Relaxed surfaces of Sc3CoC4 (Immm)

Miller indices refer to the conventional cell with roughly a = 3.4 Å, b = 4.4 Å, c = 12.0 Å. A slab's termination, or an adsorbate's site, needn't be the most stable one. Unless it was free, the lattice is the bulk crystal's, which may come from another functional.

A (001) slab (16 C, 4 Co and 12 Sc atoms), relaxed in r2SCAN:
32
Lattice="5.5183 0 0 -1.2612 5.3727 0 0 0 25.3511" pbc="T T F"
Sc 1.064 1.343 7.536
Sc 3.193 4.029 7.536
C 4.376 0.905 8.162
C 3.27 1.781 8.162
C 0.987 3.592 8.162
C -0.119 4.467 8.162
Co 0 0 9.686
Sc 2.759 0 9.701
Sc -0.631 2.686 9.701
Co 2.129 2.686 9.686
C 4.39 0.896 11.172
C 3.257 1.79 11.172
C 1 3.582 11.172
C -0.133 4.477 11.172
Sc 1.064 1.343 11.932
Sc 3.193 4.03 11.932
Sc 3.823 1.343 13.42
Sc 0.434 4.029 13.42
C 1.631 0.896 14.179
C 0.498 1.79 14.179
C 3.759 3.582 14.179
C 2.627 4.477 14.179
Sc 0 0 15.65
Sc 2.129 2.686 15.65
Co 2.759 0 15.665
Co -0.631 2.686 15.665
C 1.617 0.905 17.189
C 0.511 1.781 17.189
C 3.746 3.592 17.189
C 2.64 4.467 17.189
Sc 3.823 1.343 17.815
Sc 0.434 4.029 17.815

A (112) slab (24 C, 6 Co and 18 Sc atoms), relaxed in r2SCAN:
48
Lattice="5.5183 0 0 -0.6306 6.5391 0 0 0 29.2048" pbc="T T F"
C 1.613 4.468 7.911
C 0.524 5.206 8.088
Sc 3.822 3.941 8.199
Sc 2.958 0.058 8.46
Co -0.589 6.519 8.665
C 4.504 1.753 8.752
Sc 1.117 2.45 8.851
C 3.281 2.088 9.45
C 3.705 5.496 9.905
Sc 0.464 5.049 10.622
C 2.645 5.921 10.77
Co 2.075 1.055 10.855
Sc 4.839 1.125 11.005
C 0.982 2.823 11.123
Sc 3.183 3.686 11.248
C -0.14 3.196 11.971
C 0.998 0.115 12.328
Sc 2.56 6.145 13.09
C 5.386 0.488 13.171
Sc 1.516 2.191 13.347
Co 4.28 2.227 13.43
C 3.129 3.912 13.605
Sc -0.201 4.804 13.683
C 1.991 4.279 14.417
C 3.132 1.241 14.798
Sc 5.324 0.716 15.532
C 1.994 1.608 15.61
Co 0.843 3.293 15.785
Sc 3.607 3.329 15.869
C -0.263 5.032 16.045
Sc 1.932 5.914 16.125
C 4.125 5.405 16.887
C 5.263 2.324 17.244
Sc 1.94 1.835 17.967
C 4.141 2.698 18.092
Sc 0.284 4.395 18.21
Co 3.048 4.465 18.36
C 1.847 6.139 18.446
Sc 4.659 0.472 18.593
C 1.418 0.025 19.31
C 1.842 3.433 19.766
Sc 4.006 3.071 20.364
C 0.619 3.768 20.463
Co -0.437 5.541 20.551
Sc 2.165 5.462 20.755
Sc 1.301 1.579 21.016
C 4.599 0.316 21.127
C 3.509 1.053 21.303

A (110) slab (16 C, 4 Co and 12 Sc atoms, net moment 1.7 μB), relaxed in r2SCAN with the first 12 atoms held:
32
Lattice="5.5187 0 0 -2.7594 5.9618 0 0 0 24.7521" pbc="T T F"
C 3.13 1.473 11.029
C 0.371 4.489 11.029
Sc -0.197 2.245 11.479
Sc 2.563 3.717 11.479
C 1.995 1.473 11.93
C -0.765 4.489 11.93
Co 0.868 0 12.822
Sc 3.627 0 12.822
C -0.26 1.473 13.715
C 2.5 4.489 13.715
Sc 1.932 2.245 14.165
Sc -0.827 3.717 14.165
Sc 5.133 0 7.5
Co 2.192 0 7.777
C 1.089 1.491 8.421
C -1.67 4.471 8.421
Sc 3.242 2.261 8.812
Sc 0.483 3.701 8.812
C -0.124 1.505 9.199
C 2.635 4.456 9.199
Co 4.178 0 10.017
Sc 1.455 0 10.221
C 4.154 1.473 14.65
C 1.394 4.489 14.65
Sc 0.292 0 15.496
Co 3.039 0 15.541
C 1.96 1.428 16.45
C -0.799 4.534 16.45
Sc 4.133 2.139 16.837
Sc 1.374 3.823 16.837
C 0.741 1.677 16.922
C 3.5 4.285 16.922

A (100) slab (48 C, 12 Co and 36 Sc atoms), relaxed in r2SCAN:
96
Lattice="8.6503 0 0 0 11.9237 0 0 0 23.4697" pbc="T T F"
Sc 2.162 3.611 7.442
Sc 6.488 3.611 7.442
Sc 2.162 8.313 7.442
Sc 6.488 8.313 7.442
Sc -0.001 5.962 7.498
Sc 4.325 5.962 7.498
C 1.498 1.444 7.634
C 2.824 1.446 7.637
C 5.823 1.444 7.634
C 7.149 1.446 7.637
C 1.498 10.48 7.634
C 2.824 10.478 7.637
C 5.823 10.48 7.634
C 7.149 10.478 7.637
Co 0 0 7.708
Co 4.325 0 7.708
Co 2.162 5.962 9.002
Co 6.487 5.962 9.002
C 0.737 4.48 9.071
C 3.587 4.48 9.071
C 5.062 4.48 9.071
C 7.912 4.48 9.071
C 0.737 7.444 9.071
C 3.587 7.444 9.071
C 5.062 7.444 9.071
C 7.912 7.444 9.071
Sc 0 2.254 9.163
Sc 4.325 2.254 9.163
Sc 0 9.669 9.163
Sc 4.325 9.669 9.163
Sc 2.163 0 9.336
Sc 6.488 0 9.336
Sc -0.001 5.962 10.805
Sc 4.325 5.962 10.805
Co 0 0 10.883
Co 4.325 0 10.883
C 1.435 1.493 10.948
C 2.888 1.494 10.949
C 5.761 1.493 10.948
C 7.213 1.494 10.949
Sc 2.162 3.728 10.861
Sc 6.487 3.728 10.861
Sc 2.162 8.196 10.861
Sc 6.487 8.196 10.861
C 1.435 10.43 10.948
C 2.888 10.43 10.949
C 5.761 10.43 10.948
C 7.213 10.43 10.949
C 0.726 4.468 12.522
C 3.6 4.468 12.521
C 5.052 4.468 12.522
C 7.925 4.468 12.521
C 0.726 7.455 12.522
C 3.6 7.456 12.521
C 5.052 7.455 12.522
C 7.925 7.456 12.521
Sc 0 2.234 12.609
Sc 4.325 2.234 12.609
Co 2.162 5.962 12.587
Co 6.487 5.962 12.587
Sc 0 9.689 12.609
Sc 4.325 9.689 12.609
Sc 2.163 0 12.664
Sc 6.488 0 12.664
Sc -0.001 5.962 14.133
Sc 4.325 5.962 14.133
Sc 2.162 3.707 14.307
Sc 6.487 3.707 14.307
Sc 2.162 8.216 14.307
Sc 6.487 8.216 14.307
C 1.425 1.482 14.399
C 2.9 1.482 14.399
C 5.75 1.482 14.399
C 7.225 1.482 14.399
C 1.425 10.441 14.399
C 2.9 10.442 14.399
C 5.75 10.441 14.399
C 7.225 10.442 14.399
Co 0 0 14.468
Co 4.325 0 14.468
C 0.664 4.518 15.836
C 3.663 4.516 15.833
C 4.989 4.518 15.836
C 7.988 4.516 15.833
Co 2.162 5.962 15.762
Co 6.487 5.962 15.762
C 0.664 7.406 15.836
C 3.663 7.407 15.833
C 4.989 7.406 15.836
C 7.988 7.407 15.833
Sc 2.162 0 15.971
Sc 6.488 0 15.971
Sc 0 2.351 16.028
Sc 4.325 2.351 16.028
Sc 0 9.573 16.028
Sc 4.325 9.572 16.028
